Relaxed structures: R-3m Bi4Se3(0001) on P42/mnm GeO2(100)

4 cells of Bi4Se3(0001) on 5 of GeO2(100), with [1-210] along [010]; the film is strained by +2.9% and −2.9% in the plane and +0.4% along its normal. The learned potential PET-MAD placed the film on the substrate, for up to three pairs of terminations. DFT then relaxed up to 6 Å on each side of the interface, with the rest of the substrate held and the rest of the film rigid, and the same atoms of each slab alone.

The interface (16 Bi, 40 Ge, 80 O and 12 Se atoms), relaxed in r2SCAN+rVV10:
148
Lattice="0 4.3996 0 -14.3764 0 0 0 0 44.8" pbc="T T F"
O -11.502 1.603 6.787
O -8.627 1.603 6.787
O -5.751 1.603 6.787
O -2.876 1.603 6.787
O -0.001 1.603 6.787
Ge -12.939 2.125 7.759
Ge -10.064 2.125 7.759
Ge -7.189 2.125 7.759
Ge -4.314 2.125 7.759
Ge -1.438 2.125 7.759
O -11.501 3.203 8.529
O -8.626 3.203 8.529
O -5.75 3.203 8.529
O -2.875 3.203 8.529
O 0 3.203 8.529
O -12.939 0.923 9.143
O -10.064 0.923 9.143
O -7.188 0.923 9.143
O -4.313 0.923 9.143
O -1.438 0.923 9.143
Ge -11.501 0.002 9.957
Ge -8.626 0.002 9.957
Ge -5.75 0.002 9.957
Ge -2.875 0.002 9.957
Ge 0 0.002 9.957
O -12.938 3.545 10.802
O -10.063 3.545 10.802
O -7.188 3.545 10.802
O -4.312 3.545 10.802
O -1.437 3.545 10.802
O -11.501 1.345 11.309
O -8.626 1.345 11.309
O -5.751 1.345 11.309
O -2.875 1.345 11.309
O 0 1.345 11.309
Ge -12.939 2.2 12.16
Ge -10.063 2.2 12.16
Ge -7.188 2.2 12.16
Ge -4.313 2.2 12.16
Ge -1.438 2.2 12.16
O -11.501 3.055 13.016
O -8.626 3.055 13.016
O -5.75 3.055 13.016
O -2.875 3.055 13.016
O 0 3.055 13.016
O -12.939 0.856 13.504
O -10.063 0.856 13.504
O -7.188 0.856 13.504
O -4.313 0.856 13.504
O -1.438 0.856 13.504
Ge -11.501 0 14.36
Ge -8.626 0 14.36
Ge -5.75 0 14.36
Ge -2.875 0 14.36
Ge 0 0 14.36
O -12.939 3.544 15.216
O -10.063 3.544 15.216
O -7.188 3.544 15.216
O -4.313 3.544 15.216
O -1.438 3.544 15.216
O -11.501 1.344 15.704
O -8.626 1.344 15.704
O -5.75 1.344 15.704
O -2.875 1.344 15.704
O 0 1.344 15.704
Ge -12.939 2.2 16.56
Ge -10.063 2.2 16.56
Ge -7.188 2.2 16.56
Ge -4.313 2.2 16.56
Ge -1.438 2.2 16.56
O -11.501 3.055 17.416
O -8.626 3.055 17.416
O -5.75 3.055 17.416
O -2.875 3.055 17.416
O 0 3.055 17.416
O -12.939 0.856 17.904
O -10.063 0.856 17.904
O -7.188 0.856 17.904
O -4.313 0.856 17.904
O -1.438 0.856 17.904
Ge -11.501 0 18.76
Ge -8.626 0 18.76
Ge -5.75 0 18.76
Ge -2.875 0 18.76
Ge 0 0 18.76
O -12.941 3.54 19.608
O -10.063 3.537 19.61
O -7.186 3.542 19.61
O -4.313 3.541 19.614
O -1.438 3.541 19.614
O -11.503 1.339 20.117
O -8.624 1.341 20.116
O -5.748 1.339 20.125
O -2.876 1.347 20.12
O -0.004 1.339 20.123
Ge -12.941 2.2 20.956
Ge -10.064 2.198 20.955
Ge -7.188 2.202 20.958
Ge -4.314 2.204 20.968
Ge -1.437 2.204 20.966
O -14.373 3.119 21.785
O -11.504 3.115 21.77
O -8.625 3.116 21.773
O -5.755 3.118 21.789
O -2.875 3.118 21.792
O -12.941 0.995 22.389
O -10.067 0.999 22.388
O -7.191 0.997 22.392
O -4.31 0.996 22.396
O -1.438 0.994 22.394
Ge -11.506 4.322 23.14
Ge -8.627 4.324 23.142
Ge -14.371 4.322 23.165
Ge -5.756 4.325 23.17
Ge -2.876 4.329 23.16
O -12.929 3.783 24.14
O -10.069 3.771 24.11
O -7.203 3.788 24.15
O -4.314 3.786 24.147
O -1.435 3.786 24.148
Bi -13.586 1.701 26.872
Bi -6.401 1.704 26.901
Bi -2.802 3.88 26.984
Bi -9.964 3.88 27.056
Bi -12.492 3.898 28.65
Bi -8.78 1.683 28.749
Bi -1.616 1.682 28.681
Bi -5.279 3.901 28.652
Se -11.31 1.691 31.288
Se -4.121 1.691 31.292
Se -7.712 3.891 31.302
Se -0.527 3.891 31.297
Bi -13.75 1.691 32.808
Bi -6.562 1.691 32.808
Bi -10.156 3.891 32.808
Bi -2.968 3.891 32.808
Se -9.013 1.692 34.626
Se -1.825 1.692 34.626
Se -12.607 3.892 34.626
Se -5.419 3.892 34.626
Bi -11.464 1.689 36.526
Bi -4.276 1.689 36.526
Bi -7.87 3.889 36.526
Bi -0.682 3.889 36.526
Se -13.897 1.688 37.986
Se -6.709 1.688 37.986
Se -10.303 3.888 37.986
Se -3.115 3.888 37.986

The strained slab of R-3m Bi4Se3(0001) alone (16 Bi and 12 Se atoms), relaxed in r2SCAN+rVV10:
28
Lattice="0 4.3996 0 -14.3764 0 0 0 0 25.6" pbc="T T F"
Bi -13.571 1.688 7.317
Bi -6.384 1.688 7.315
Bi -9.978 3.888 7.318
Bi -2.789 3.888 7.315
Bi -8.825 1.688 9.033
Bi -1.638 1.688 9.032
Bi -12.42 3.887 9.035
Bi -5.232 3.888 9.031
Se -11.325 1.689 11.622
Se -4.137 1.689 11.622
Se -7.73 3.889 11.622
Se -0.542 3.888 11.622
Bi -13.766 1.688 13.136
Bi -6.578 1.688 13.136
Bi -10.172 3.888 13.136
Bi -2.984 3.888 13.136
Se -9.029 1.689 14.954
Se -1.841 1.689 14.954
Se -12.623 3.889 14.954
Se -5.435 3.889 14.954
Bi -11.481 1.687 16.854
Bi -4.292 1.687 16.854
Bi -7.886 3.886 16.854
Bi -0.698 3.886 16.854
Se -13.914 1.686 18.314
Se -6.725 1.686 18.314
Se -10.319 3.885 18.314
Se -3.131 3.885 18.314

The interface (16 Bi, 40 Ge, 80 O and 12 Se atoms), relaxed in r2SCAN+rVV10:
148
Lattice="0 4.3996 0 -14.3764 0 0 0 0 44.8" pbc="T T F"
O -11.502 1.603 6.806
O -8.627 1.603 6.806
O -5.751 1.603 6.806
O -2.876 1.603 6.806
O -0.001 1.603 6.806
Ge -12.939 2.125 7.778
Ge -10.064 2.125 7.778
Ge -7.189 2.125 7.778
Ge -4.314 2.125 7.778
Ge -1.438 2.125 7.778
O -11.501 3.203 8.549
O -8.626 3.203 8.549
O -5.75 3.203 8.549
O -2.875 3.203 8.549
O 0 3.203 8.549
O -12.939 0.923 9.163
O -10.064 0.923 9.163
O -7.188 0.923 9.163
O -4.313 0.923 9.163
O -1.438 0.923 9.163
Ge -11.501 0.002 9.977
Ge -8.626 0.002 9.977
Ge -5.75 0.002 9.977
Ge -2.875 0.002 9.977
Ge 0 0.002 9.977
O -12.938 3.545 10.821
O -10.063 3.545 10.821
O -7.188 3.545 10.821
O -4.312 3.545 10.821
O -1.437 3.545 10.821
O -11.501 1.345 11.329
O -8.626 1.345 11.329
O -5.751 1.345 11.329
O -2.875 1.345 11.329
O 0 1.345 11.329
Ge -12.939 2.2 12.18
Ge -10.063 2.2 12.18
Ge -7.188 2.2 12.18
Ge -4.313 2.2 12.18
Ge -1.438 2.2 12.18
O -11.501 3.055 13.035
O -8.626 3.055 13.035
O -5.75 3.055 13.035
O -2.875 3.055 13.035
O 0 3.055 13.035
O -12.939 0.856 13.524
O -10.063 0.856 13.524
O -7.188 0.856 13.524
O -4.313 0.856 13.524
O -1.438 0.856 13.524
Ge -11.501 0 14.379
Ge -8.626 0 14.379
Ge -5.75 0 14.379
Ge -2.875 0 14.379
Ge 0 0 14.379
O -12.939 3.544 15.235
O -10.063 3.544 15.235
O -7.188 3.544 15.235
O -4.313 3.544 15.235
O -1.438 3.544 15.235
O -11.501 1.344 15.724
O -8.626 1.344 15.724
O -5.75 1.344 15.724
O -2.875 1.344 15.724
O 0 1.344 15.724
Ge -12.939 2.2 16.579
Ge -10.063 2.2 16.579
Ge -7.188 2.2 16.579
Ge -4.313 2.2 16.579
Ge -1.438 2.2 16.579
O -11.501 3.055 17.435
O -8.626 3.055 17.435
O -5.75 3.055 17.435
O -2.875 3.055 17.435
O 0 3.055 17.435
O -12.939 0.856 17.923
O -10.063 0.856 17.923
O -7.188 0.856 17.923
O -4.313 0.856 17.923
O -1.438 0.856 17.923
Ge -11.501 0 18.779
Ge -8.626 0 18.779
Ge -5.75 0 18.779
Ge -2.875 0 18.779
Ge 0 0 18.779
O -12.939 3.537 19.624
O -10.063 3.541 19.631
O -7.187 3.54 19.63
O -4.314 3.538 19.629
O -1.439 3.539 19.629
O -11.497 1.336 20.137
O -8.626 1.338 20.142
O -5.752 1.338 20.142
O -2.876 1.339 20.142
O -0.003 1.338 20.136
Ge -12.938 2.198 20.97
Ge -10.062 2.199 20.982
Ge -7.188 2.199 20.985
Ge -4.315 2.199 20.983
Ge -1.439 2.199 20.98
O -14.374 3.118 21.785
O -11.502 3.121 21.785
O -8.624 3.119 21.799
O -5.751 3.116 21.808
O -2.877 3.116 21.797
O -12.941 1.002 22.39
O -10.064 0.998 22.414
O -7.185 0.998 22.411
O -4.314 0.998 22.409
O -1.44 1 22.413
Ge -11.504 4.325 23.16
Ge -8.625 4.318 23.182
Ge -5.75 4.325 23.183
Ge -2.875 4.316 23.178
Ge 0 4.323 23.158
O -12.942 3.809 24.139
O -10.075 3.76 24.123
O -1.428 3.751 24.119
O -7.189 3.795 24.161
O -4.309 3.799 24.162
Se -9.216 0.614 26.985
Se -2.058 0.614 26.986
Se -12.82 2.714 27.004
Se -5.64 2.731 26.973
Bi -8.042 2.756 28.447
Bi -11.646 0.581 28.471
Bi -4.47 0.588 28.455
Bi -0.873 2.755 28.453
Se -14.127 0.594 30.349
Se -6.936 0.599 30.363
Se -10.527 2.734 30.365
Se -3.342 2.745 30.353
Bi -9.356 0.568 32.208
Bi -2.168 0.568 32.208
Bi -12.95 2.767 32.208
Bi -5.762 2.767 32.208
Se -11.814 0.569 33.708
Se -4.626 0.569 33.708
Se -8.22 2.769 33.708
Se -1.032 2.769 33.708
Bi -14.319 0.575 36.306
Bi -7.131 0.575 36.306
Bi -10.725 2.775 36.306
Bi -3.537 2.775 36.306
Bi -9.58 0.576 38.057
Bi -2.392 0.576 38.057
Bi -13.175 2.775 38.057
Bi -5.986 2.775 38.057

The strained slab of R-3m Bi4Se3(0001) alone (16 Bi and 12 Se atoms), relaxed in r2SCAN+rVV10:
28
Lattice="0 4.3996 0 -14.3764 0 0 0 0 25.6" pbc="T T F"
Se -9.234 0.575 7.26
Se -2.046 0.575 7.261
Se -12.828 2.775 7.261
Se -5.64 2.775 7.26
Bi -11.651 0.575 8.729
Bi -4.463 0.576 8.728
Bi -8.057 2.775 8.728
Bi -0.869 2.775 8.729
Se -14.128 0.575 10.615
Se -6.94 0.574 10.615
Se -10.534 2.774 10.615
Se -3.346 2.773 10.615
Bi -9.364 0.57 12.466
Bi -2.175 0.57 12.466
Bi -12.958 2.77 12.466
Bi -5.77 2.77 12.466
Se -11.821 0.572 13.966
Se -4.633 0.572 13.966
Se -8.227 2.771 13.966
Se -1.039 2.771 13.966
Bi -14.326 0.578 16.564
Bi -7.138 0.578 16.564
Bi -10.732 2.778 16.564
Bi -3.544 2.778 16.564
Bi -9.588 0.578 18.315
Bi -2.4 0.578 18.315
Bi -13.182 2.778 18.315
Bi -5.994 2.778 18.315
